Relaxed structures from a DFT study of these cases:
- (1,3-cyclohexadiene)(p-cymene)ruthenium adsorbed on a full inhibitor layer of butanethiol (bound by BuSH → C4H9S* + ½ H2; 5.7 per nm²) on bare Ru(0001)
- the reaction Ru(cymene)(chd) → C16H21Ru* + H* (by C-H scission; Ru(cymene)(chd) = (1,3-cyclohexadiene)(p-cymene)ruthenium) at a full inhibitor layer of butanethiol (bound by BuSH → C4H9S* + ½ H2; 5.7 per nm²) on bare Ru(0001)
- the reaction [C4H9S]* + Ru(cymene)(chd) → [C4H9S]Ru(cymene)* + chd (Ru(cymene)(chd) = (1,3-cyclohexadiene)(p-cymene)ruthenium) at a full inhibitor layer of butanethiol (bound by BuSH → C4H9S* + ½ H2; 5.7 per nm²) on bare Ru(0001)
- the reaction Ru(cymene)(chd) → Ru(cymene)* + chd* (Ru(cymene)(chd) = (1,3-cyclohexadiene)(p-cymene)ruthenium) at a full inhibitor layer of butanethiol (bound by BuSH → C4H9S* + ½ H2; 5.7 per nm²) on bare Ru(0001)
- (1,3-cyclohexadiene)(p-cymene)ruthenium adsorbed on a full inhibitor layer of butanethiol (bound by BuSH → C4H9S* + ½ H2; 5.7 per nm²), less one molecule per cell, on bare Ru(0001)
- the reaction Ru(cymene)(chd) → C16H21Ru* + H* (by C-H scission; Ru(cymene)(chd) = (1,3-cyclohexadiene)(p-cymene)ruthenium) at a full inhibitor layer of butanethiol (bound by BuSH → C4H9S* + ½ H2; 5.7 per nm²), less one molecule per cell, on bare Ru(0001)
- the reaction [C4H9S]* + Ru(cymene)(chd) → [C4H9S]Ru(cymene)* + chd (Ru(cymene)(chd) = (1,3-cyclohexadiene)(p-cymene)ruthenium) at a full inhibitor layer of butanethiol (bound by BuSH → C4H9S* + ½ H2; 5.7 per nm²), less one molecule per cell, on bare Ru(0001)
- the reaction Ru(cymene)(chd) → Ru(cymene)* + chd* (Ru(cymene)(chd) = (1,3-cyclohexadiene)(p-cymene)ruthenium) at a full inhibitor layer of butanethiol (bound by BuSH → C4H9S* + ½ H2; 5.7 per nm²), less one molecule per cell, on bare Ru(0001)

They can include metastable forms and reference structures, such as a clean host or a free molecule. Learned potentials proposed many of the starting structures, and made any amorphous part.

A slab (C48H94Ru101S8), relaxed in r2SCAN+rVV10 with the first 50 atoms held:
251
Lattice="13.485 0 0 -6.7425 11.6784 0 0 0 32.5" pbc="T T F"
Ru 0 1.557 6
Ru 2.697 1.557 6
Ru 5.394 1.557 6
Ru 8.091 1.557 6
Ru 10.788 1.557 6
Ru -1.349 3.893 6
Ru 1.348 3.893 6
Ru 4.045 3.893 6
Ru 6.742 3.893 6
Ru 9.439 3.893 6
Ru -2.697 6.229 6
Ru 0 6.229 6
Ru 2.697 6.229 6
Ru 5.394 6.229 6
Ru 8.091 6.229 6
Ru -4.046 8.564 6
Ru -1.349 8.564 6
Ru 1.348 8.564 6
Ru 4.045 8.564 6
Ru 6.742 8.564 6
Ru -5.394 10.9 6
Ru -2.697 10.9 6
Ru 0 10.9 6
Ru 2.697 10.9 6
Ru 5.394 10.9 6
Ru 1.348 0.779 8.126
Ru 4.045 0.779 8.126
Ru 6.742 0.779 8.126
Ru 9.439 0.779 8.126
Ru 12.136 0.779 8.126
Ru 0 3.114 8.126
Ru 2.697 3.114 8.126
Ru 5.394 3.114 8.126
Ru 8.091 3.114 8.126
Ru 10.788 3.114 8.126
Ru -1.349 5.45 8.126
Ru 1.348 5.45 8.126
Ru 4.045 5.45 8.126
Ru 6.742 5.45 8.126
Ru 9.439 5.45 8.126
Ru -2.697 7.786 8.126
Ru 0 7.786 8.126
Ru 2.697 7.786 8.126
Ru 5.394 7.786 8.126
Ru 8.091 7.786 8.126
Ru -4.046 10.121 8.126
Ru -1.349 10.121 8.126
Ru 1.348 10.121 8.126
Ru 4.045 10.121 8.126
Ru 6.742 10.121 8.126
Ru 5.388 1.559 10.238
Ru 8.093 1.553 10.246
Ru 10.789 1.559 10.233
Ru -1.358 3.891 10.242
Ru 6.738 3.899 10.249
Ru -2.707 6.242 10.23
Ru -0.005 6.225 10.232
Ru -4.047 8.569 10.235
Ru 4.053 8.563 10.234
Ru -5.389 10.907 10.249
Ru -2.7 10.907 10.234
Ru 0.004 10.906 10.248
Ru 2.705 10.905 10.236
Ru 0.006 1.546 10.258
Ru 2.685 1.561 10.258
Ru 1.359 3.884 10.254
Ru 4.042 3.889 10.259
Ru 9.445 3.896 10.254
Ru 2.697 6.229 10.265
Ru 5.399 6.234 10.251
Ru 8.093 6.231 10.252
Ru -1.356 8.558 10.255
Ru 1.355 8.556 10.252
Ru 6.744 8.564 10.259
Ru 5.395 10.901 10.263
Ru 1.351 0.776 12.301
Ru 4.033 0.769 12.317
Ru 6.782 0.779 12.318
Ru 9.456 0.767 12.308
Ru 0.008 3.117 12.318
Ru 5.408 3.103 12.32
Ru 10.788 3.1 12.324
Ru 8.087 3.158 12.31
Ru -1.353 5.447 12.289
Ru 4.041 5.417 12.327
Ru 9.425 5.425 12.322
Ru 1.323 5.471 12.307
Ru 6.743 5.467 12.283
Ru -2.695 7.764 12.326
Ru 0.003 7.798 12.321
Ru 2.7 7.769 12.326
Ru 5.43 7.766 12.34
Ru 8.069 7.79 12.335
Ru -4.039 10.133 12.303
Ru -1.341 10.117 12.306
Ru 1.345 10.134 12.316
Ru 4.048 10.12 12.318
Ru 6.762 10.159 12.286
Ru 12.182 0.747 12.352
Ru 2.696 3.138 12.367
S 5.379 1.505 14.043
S 4.065 8.56 14.008
S 0.014 9.326 14.045
S 10.741 1.546 14.079
S -0.179 4.627 14.068
S -4.084 8.617 14.063
S 3.552 4.293 14.325
S 8.642 4.367 14.275
H 6.967 6.125 14.744
H -4.285 11.402 14.837
H -5.868 10.7 14.982
H 2.323 6.203 15.21
C 7.335 5.233 15.27
H 8.762 1.549 15.4
H -2.015 4.061 15.428
H 6.503 4.534 15.385
H 5.095 10.693 15.484
C -4.919 10.822 15.521
C 9.781 1.24 15.645
C 2.567 5.209 15.597
C 4.68 1.355 15.749
H 1.505 1.836 15.721
H 3.683 1.791 15.658
C -1.057 4.519 15.679
H 1.636 4.659 15.738
H -1.839 6.507 15.655
C -4.286 9.464 15.719
H 9.8 0.154 15.752
C 4.103 8.833 15.831
H 4.578 0.278 15.917
C 0.093 9.134 15.873
H -0.062 1.104 15.964
H 0.828 8.346 16.058
H 3.092 9.165 16.086
H 6.142 9.433 16.107
H -3.275 9.534 16.133
H -0.14 11.243 16.074
H -0.892 8.764 16.166
C 5.143 9.872 16.209
H -0.482 3.833 16.309
C -1.236 5.877 16.323
H 4.283 7.857 16.286
H -4.885 8.796 16.346
C 0.908 1.269 16.444
H 8.791 6.31 16.415
H -0.261 6.366 16.427
H 1.483 10.687 16.368
H 5.551 3.106 16.611
C 7.965 5.61 16.599
C 0.433 10.446 16.553
H 10.345 3.025 16.68
H 4.338 5.69 16.718
H 6.51 1.652 16.846
C 5.484 2.036 16.834
C -5.164 11.621 16.79
C 10.313 1.95 16.871
C 3.346 5.263 16.897
H 8.417 4.712 17.043
H 11.342 1.633 17.079
H 6.491 7.084 17.144
H 2.522 0.118 17.32
H 0.758 1.894 17.327
H 3.515 4.242 17.258
H -5.791 11.043 17.478
H -2.856 5.238 17.585
C 6.981 6.211 17.594
C 4.943 10.414 17.624
C -1.9 5.76 17.694
H 2.592 7.123 17.671
H -2.767 7.747 17.74
H 3.913 10.773 17.721
H 5.579 11.295 17.748
H 6.188 5.483 17.79
H 8.447 2.155 17.905
H 1.577 5.747 18.032
C 2.624 6.07 17.972
C 9.429 1.706 18.092
C 0.152 10.429 18.054
H 9.251 0.632 18.219
C 4.838 1.84 18.207
H 3.807 2.215 18.181
H -0.9 10.171 18.215
H -1.278 5.132 18.342
H 4.756 0.768 18.423
C -2.129 7.109 18.359
H 0.278 11.444 18.447
H -1.185 7.638 18.515
H 0.909 8.439 18.512
H 6.274 9.049 18.643
H 8.397 7.388 18.736
H 4.588 8.537 18.668
C 5.245 9.409 18.726
H 2.1 9.722 18.702
C 1.043 9.473 18.837
H 1.004 3.744 18.852
C 7.653 6.603 18.902
H 5.694 3.607 19.131
H -0.109 0.787 19.218
C 5.61 2.533 19.321
H 10.221 3.352 19.262
H 8.175 5.748 19.342
C 3.281 5.938 19.34
H 4.329 6.247 19.303
H -2.612 7.002 19.332
H 6.625 2.134 19.403
C 10.026 2.281 19.369
H -0.543 3.188 19.491
H 10.976 1.793 19.609
H 6.935 6.971 19.638
H 3.261 4.898 19.679
H 5.125 9.853 19.718
C 0.495 3.393 19.756
H -2.621 9.806 19.77
C 0.75 0.876 19.873
H 0.825 9.513 19.906
H -5.669 10.409 19.958
H 2.779 6.55 20.093
H 9.362 2.144 20.225
C 1.165 2.165 20.289
H 5.118 2.4 20.286
C -5.319 11.373 20.302
H 0.514 4.207 20.483
H -4.621 8.627 20.761
C -2.287 10.026 20.789
H -1.652 10.914 20.75
H -1.683 9.184 21.134
C 2.223 2.246 21.229
C -4.26 11.456 21.225
H 11.472 0.204 21.526
H 2.528 3.214 21.611
C 2.857 1.071 21.703
C -3.502 10.239 21.698
C -4.354 8.976 21.761
Ru 0.693 0.843 22.055
H -3.799 8.171 22.247
H -5.275 9.152 22.32
C 12.138 0.207 22.388
H 3.63 1.147 22.459
H 5.487 9.762 22.577
H 11.886 2.4 22.675
H -3.144 10.463 22.709
C 12.378 1.486 22.988
C 5.343 10.628 23.231
H 4.346 10.512 23.678
C -0.043 1.492 23.937
C 0.568 0.209 24.123
H 7.042 9.764 24.281
C 6.428 10.668 24.313
H 0.312 2.41 24.392
H 1.493 0.2 24.697
H 5.977 10.692 25.314

A slab (C32H72Ru100S8), relaxed in r2SCAN+rVV10 with the first 50 atoms held:
212
Lattice="13.485 0 0 -6.7425 11.6784 0 0 0 27.5" pbc="T T F"
Ru 0 1.557 6
Ru 2.697 1.557 6
Ru 5.394 1.557 6
Ru 8.091 1.557 6
Ru 10.788 1.557 6
Ru -1.349 3.893 6
Ru 1.348 3.893 6
Ru 4.045 3.893 6
Ru 6.742 3.893 6
Ru 9.439 3.893 6
Ru -2.697 6.229 6
Ru 0 6.229 6
Ru 2.697 6.229 6
Ru 5.394 6.229 6
Ru 8.091 6.229 6
Ru -4.046 8.564 6
Ru -1.349 8.564 6
Ru 1.348 8.564 6
Ru 4.045 8.564 6
Ru 6.742 8.564 6
Ru -5.394 10.9 6
Ru -2.697 10.9 6
Ru 0 10.9 6
Ru 2.697 10.9 6
Ru 5.394 10.9 6
Ru 1.348 0.779 8.126
Ru 4.045 0.779 8.126
Ru 6.742 0.779 8.126
Ru 9.439 0.779 8.126
Ru 12.136 0.779 8.126
Ru 0 3.114 8.126
Ru 2.697 3.114 8.126
Ru 5.394 3.114 8.126
Ru 8.091 3.114 8.126
Ru 10.788 3.114 8.126
Ru -1.349 5.45 8.126
Ru 1.348 5.45 8.126
Ru 4.045 5.45 8.126
Ru 6.742 5.45 8.126
Ru 9.439 5.45 8.126
Ru -2.697 7.786 8.126
Ru 0 7.786 8.126
Ru 2.697 7.786 8.126
Ru 5.394 7.786 8.126
Ru 8.091 7.786 8.126
Ru -4.046 10.121 8.126
Ru -1.349 10.121 8.126
Ru 1.348 10.121 8.126
Ru 4.045 10.121 8.126
Ru 6.742 10.121 8.126
Ru 2.679 1.554 10.247
Ru 5.391 1.556 10.247
Ru 8.098 1.551 10.222
Ru 10.794 1.557 10.232
Ru -2.699 6.238 10.245
Ru -0.004 6.224 10.236
Ru 5.396 6.237 10.242
Ru 8.085 6.237 10.246
Ru -4.045 8.571 10.235
Ru -1.347 8.552 10.25
Ru 4.052 8.565 10.235
Ru 6.741 8.563 10.242
Ru 0.009 10.905 10.245
Ru 2.704 10.907 10.236
Ru 0.011 1.55 10.256
Ru -1.353 3.887 10.259
Ru 1.357 3.886 10.255
Ru 4.045 3.89 10.256
Ru 6.732 3.896 10.254
Ru 9.451 3.888 10.25
Ru 2.694 6.233 10.272
Ru 1.357 8.556 10.258
Ru -5.386 10.909 10.263
Ru -2.701 10.903 10.259
Ru 5.399 10.907 10.262
Ru 1.346 0.783 12.311
Ru 4.042 0.768 12.317
Ru 6.787 0.767 12.304
Ru 9.441 0.772 12.297
Ru 0.018 3.142 12.327
Ru 2.7 3.119 12.346
Ru 5.407 3.095 12.33
Ru 10.786 3.107 12.33
Ru 8.09 3.155 12.284
Ru -1.352 5.448 12.317
Ru 4.04 5.434 12.319
Ru 9.461 5.423 12.308
Ru 1.346 5.467 12.312
Ru 6.754 5.454 12.324
Ru -2.685 7.768 12.319
Ru 0.009 7.824 12.314
Ru 2.706 7.768 12.338
Ru 5.432 7.776 12.323
Ru 8.082 7.807 12.311
Ru -1.345 10.109 12.293
Ru 1.348 10.116 12.316
Ru 4.056 10.126 12.313
Ru -4.054 10.17 12.347
Ru 6.757 10.159 12.288
Ru 12.183 0.749 12.357
S -4.053 8.537 14.016
S 4.13 8.586 14.033
S 5.435 1.29 14.089
S 10.756 1.444 14.068
S -0.178 4.641 14.122
S 8.043 4.648 14.094
S 0.096 9.323 14.126
S 3.686 4.136 14.233
H 1.497 7.82 15.333
H 9.002 0.696 15.52
H -1.925 3.736 15.463
H -1.764 11.101 15.507
H 3.632 11.26 15.483
C 10.091 0.63 15.603
H 8.055 2.817 15.64
H 5.934 7.029 15.626
C 0.577 8.34 15.617
C 4.932 0.5 15.688
H 6.563 3.774 15.717
C 7.655 3.831 15.706
C -0.896 4.008 15.705
H 1.771 4.072 15.664
C 2.724 4.593 15.745
H 2.529 5.669 15.734
H 9.114 6.97 15.724
H -0.21 7.592 15.743
H 3.883 0.787 15.81
C -4.388 8.062 15.757
C 4.635 8.711 15.813
H 5.393 9.501 15.832
H -0.343 3.089 15.919
H 8.075 8.392 15.961
H 4.368 6.65 16.31
C 5.173 7.391 16.328
H -2.374 8.414 16.419
H 3.751 9.05 16.36
H 6.803 0.558 16.741
H -1.461 5.852 16.658
H 1.53 9.948 16.68
H 9.303 4.644 16.819
C -3.398 8.613 16.762
H -3.501 9.702 16.826
C 5.779 0.929 16.869
C 10.609 1.236 16.888
H 11.705 1.229 16.891
H 5.843 2.021 16.904
H 10.304 2.288 16.946
H 3.709 3.072 16.89
C 8.209 4.588 16.895
C -0.809 4.991 16.856
H 0.211 5.381 16.938
H 7.848 5.621 16.875
C 0.754 9.192 16.857
C 3.491 4.143 16.977
H 4.465 4.647 17.018
H -0.173 9.738 17.067
C 5.758 7.489 17.738
H 6.571 8.224 17.736
H 2.05 7.781 17.82
H 6.219 6.526 17.986
H 3.673 11.121 18.05
H 8.984 0.452 18.052
C 10.079 0.485 18.105
H -2.253 4.008 18.116
H -3.415 6.9 18.056
C -3.618 7.975 18.133
C 1.124 8.32 18.053
H -1.653 11.007 18.127
C 5.195 0.416 18.182
H 8.143 2.891 18.219
C 7.808 3.935 18.213
C -1.205 4.322 18.172
H 0.354 7.552 18.182
H 4.178 0.813 18.295
H -0.626 3.398 18.288
H 1.791 3.83 18.253
H 6.713 3.896 18.268
C 2.725 4.403 18.27
H 2.432 5.459 18.311
H 8.809 8.059 18.407
H 4.296 8.823 18.653
C 4.754 7.847 18.826
H 3.95 7.108 18.873
H -1.698 8.546 18.966
C -2.759 8.591 19.228
H 7.046 0.394 19.313
H -1.569 6.134 19.308
C 1.29 9.101 19.348
H 2.066 9.864 19.254
C 6.031 0.79 19.398
C 10.514 1.103 19.426
C 8.355 4.664 19.433
H 9.447 4.697 19.417
C -0.996 5.209 19.39
H -3.018 9.641 19.383
H 11.603 1.121 19.51
H 6.109 1.874 19.505
H 10.159 2.134 19.511
H 3.8 2.981 19.505
C 3.531 4.04 19.51
H 0.057 5.481 19.498
H 7.999 5.698 19.464
H 4.46 4.617 19.554
H 0.361 9.61 19.619
H 5.232 7.878 19.807
H -2.89 8.071 20.18
H 1.566 8.446 20.177
H 5.598 0.393 20.319
H 10.121 0.545 20.279
H -1.307 4.705 20.308
H 2.972 4.239 20.427
H 8.049 4.176 20.361

A slab (C48H94Ru101S8), relaxed in r2SCAN+rVV10 with the first 50 atoms held:
251
Lattice="13.485 0 0 -6.7425 11.6784 0 0 0 32.5" pbc="T T F"
Ru 0 1.557 6
Ru 2.697 1.557 6
Ru 5.394 1.557 6
Ru 8.091 1.557 6
Ru 10.788 1.557 6
Ru -1.349 3.893 6
Ru 1.348 3.893 6
Ru 4.045 3.893 6
Ru 6.742 3.893 6
Ru 9.439 3.893 6
Ru -2.697 6.229 6
Ru 0 6.229 6
Ru 2.697 6.229 6
Ru 5.394 6.229 6
Ru 8.091 6.229 6
Ru -4.046 8.564 6
Ru -1.349 8.564 6
Ru 1.348 8.564 6
Ru 4.045 8.564 6
Ru 6.742 8.564 6
Ru -5.394 10.9 6
Ru -2.697 10.9 6
Ru 0 10.9 6
Ru 2.697 10.9 6
Ru 5.394 10.9 6
Ru 1.348 0.779 8.126
Ru 4.045 0.779 8.126
Ru 6.742 0.779 8.126
Ru 9.439 0.779 8.126
Ru 12.136 0.779 8.126
Ru 0 3.114 8.126
Ru 2.697 3.114 8.126
Ru 5.394 3.114 8.126
Ru 8.091 3.114 8.126
Ru 10.788 3.114 8.126
Ru -1.349 5.45 8.126
Ru 1.348 5.45 8.126
Ru 4.045 5.45 8.126
Ru 6.742 5.45 8.126
Ru 9.439 5.45 8.126
Ru -2.697 7.786 8.126
Ru 0 7.786 8.126
Ru 2.697 7.786 8.126
Ru 5.394 7.786 8.126
Ru 8.091 7.786 8.126
Ru -4.046 10.121 8.126
Ru -1.349 10.121 8.126
Ru 1.348 10.121 8.126
Ru 4.045 10.121 8.126
Ru 6.742 10.121 8.126
Ru 8.086 1.547 10.218
Ru 10.792 1.554 10.236
Ru 9.444 3.885 10.245
Ru -2.696 6.232 10.239
Ru -0.005 6.219 10.229
Ru 5.398 6.239 10.229
Ru 8.083 6.235 10.242
Ru -1.339 8.55 10.234
Ru -4.044 8.565 10.236
Ru 4.052 8.567 10.229
Ru 0.009 10.908 10.245
Ru 2.697 10.904 10.228
Ru 0.019 1.553 10.275
Ru 2.674 1.552 10.256
Ru 5.391 1.552 10.254
Ru -1.356 3.887 10.263
Ru 1.357 3.882 10.251
Ru 4.041 3.889 10.252
Ru 6.73 3.894 10.25
Ru 2.692 6.237 10.263
Ru 1.358 8.558 10.253
Ru 6.737 8.569 10.254
Ru -5.385 10.925 10.281
Ru -2.7 10.905 10.256
Ru 5.404 10.909 10.257
Ru 4.05 0.76 12.321
Ru 6.756 0.774 12.322
Ru 9.421 0.775 12.278
Ru 2.696 3.131 12.331
Ru 5.394 3.106 12.318
Ru 8.074 3.147 12.277
Ru 10.769 3.115 12.317
Ru -1.347 5.444 12.316
Ru 4.043 5.439 12.298
Ru 9.46 5.424 12.298
Ru 1.356 5.472 12.296
Ru 6.754 5.454 12.316
Ru -2.677 7.758 12.298
Ru 0.012 7.811 12.297
Ru 2.707 7.772 12.33
Ru 5.425 7.772 12.312
Ru 8.089 7.79 12.303
Ru -4.022 10.12 12.304
Ru -1.341 10.105 12.282
Ru 1.34 10.11 12.315
Ru 4.054 10.127 12.296
Ru 6.76 10.142 12.309
Ru 12.09 0.762 12.36
Ru -0.001 3.198 12.359
Ru 1.366 0.709 12.485
H 0.017 1.652 13.284
S -4.02 8.407 14.033
S 4.16 8.614 14.019
S 10.639 1.404 14.109
S 7.999 4.615 14.095
S 0.142 9.239 14.131
S 5.409 1.183 14.164
S 3.732 4.159 14.197
S -0.234 4.68 14.191
H 7.231 10.527 14.429
C -5.602 11.443 14.483
H -4.607 11.042 14.697
H 1.467 2.444 15.02
H 9.01 0.118 15.331
H 1.822 8.012 15.281
H -2.23 4.175 15.424
H 9.168 6.609 15.514
H -1.202 10.871 15.525
C 10.018 0.452 15.589
H -0.368 0.877 15.555
H 7.747 2.791 15.614
H 6.35 3.875 15.634
H 2.801 5.876 15.625
H 6.131 7.13 15.555
H 0.223 7.312 15.558
C 0.788 8.248 15.55
H 3.928 11.258 15.64
C 5.195 0.21 15.724
C 0.673 0.569 15.719
H -0.971 2.958 15.675
C 7.442 3.837 15.676
C -1.172 4.03 15.659
H 1.908 4.364 15.746
C 2.908 4.793 15.728
C -4.149 7.671 15.703
H 5.533 9.549 15.735
C 4.773 8.763 15.752
H 4.115 0.19 15.881
C 1.525 1.817 15.911
H -2.04 7.518 16.034
H 2.575 1.548 16.051
H 4.54 6.686 16.121
C 5.323 7.437 16.23
H 8.44 8.103 16.16
H 3.92 9.104 16.345
C -2.922 7.913 16.551
H 6.988 0.833 16.728
H -2.754 8.991 16.658
H 9.389 2.119 16.796
H 1.203 2.377 16.794
H 9.11 4.506 16.844
H 1.185 9.967 16.773
H -4.018 10.693 16.793
C 5.905 0.852 16.901
C 10.069 1.264 16.862
H 3.867 3.308 16.943
C 3.722 4.395 16.949
C 8.014 4.54 16.887
H 4.723 4.832 16.881
H 7.742 5.6 16.861
C 0.689 8.992 16.861
H 11.066 1.696 16.975
H 5.625 1.909 16.968
C -0.785 4.681 16.972
H -1.048 5.744 16.957
C -6.052 11.409 17
H 0.3 4.636 17.118
H -0.361 9.19 17.088
C -4.914 10.666 17.4
H 12.222 0.341 17.643
C 5.812 7.48 17.676
H 2.347 7.935 17.661
H 6.68 8.141 17.738
H 10.931 3.904 17.927
H -2.937 6.194 17.852
H 6.166 6.48 17.948
C -3.085 7.273 17.931
C 6.32 11.384 17.878
H 8.665 0.142 18.037
C 1.331 8.18 17.975
H 3.529 11.145 18.028
C 9.723 0.415 18.084
C -1.479 3.969 18.133
H 2.694 5.849 18.146
H 0.811 7.219 18.065
C 5.567 0.154 18.217
H -1.122 2.934 18.164
H 7.792 2.857 18.203
H 6.434 3.949 18.216
C 7.528 3.918 18.19
H -0.842 10.793 18.167
H 4.477 0.12 18.327
C 3.059 4.826 18.255
H -4.122 7.393 18.259
H 2.168 4.218 18.422
H 4.384 8.921 18.461
C -4.953 9.83 18.543
H 3.904 7.244 18.661
C 4.753 7.919 18.676
H 3.152 2.231 18.843
H -1.106 7.571 18.765
H -4.07 9.295 18.842
H -2.16 8.961 18.942
C -2.135 7.868 18.964
H 0.743 2.921 19.055
C 6.272 10.589 19.052
Ru 1.302 0.159 19.248
H 7.273 0.917 19.329
C 1.37 8.883 19.325
H 1.952 9.806 19.268
C 6.192 0.822 19.436
C 10.034 1.107 19.406
C 8.09 4.607 19.426
H 9.182 4.565 19.443
H 4.834 5.396 19.374
H 7.806 5.663 19.448
C 7.398 9.778 19.389
H 11.106 1.302 19.503
H 9.519 2.067 19.484
C -1.264 4.622 19.488
C 3.974 4.733 19.471
H -1.737 5.597 19.536
H 5.788 1.825 19.592
C 2.509 1.856 19.629
H 4.358 3.721 19.61
H -0.202 4.759 19.705
H 5.137 7.927 19.697
H 0.367 9.147 19.667
H 5.397 10.603 19.689
C 1.14 2.241 19.801
H -2.381 7.552 19.98
H 1.827 8.249 20.088
H 6.01 0.246 20.346
H 9.727 0.495 20.258
H -1.689 4.013 20.287
H 7.722 4.143 20.343
H 7.158 7.876 20.348
H 3.881 0.318 20.401
H 3.442 5.004 20.386
C 2.91 0.786 20.476
C 7.425 8.905 20.605
H -5.061 8.882 21.041
H -0.531 2.421 21.116
C 0.558 2.414 21.191
C 1.86 0.298 21.319
H 6.727 9.259 21.365
H 0.842 3.39 21.609
H -4.678 11.037 21.83
C 1.009 1.271 22.103
H 0.144 0.743 22.515
H 1.575 1.652 22.963
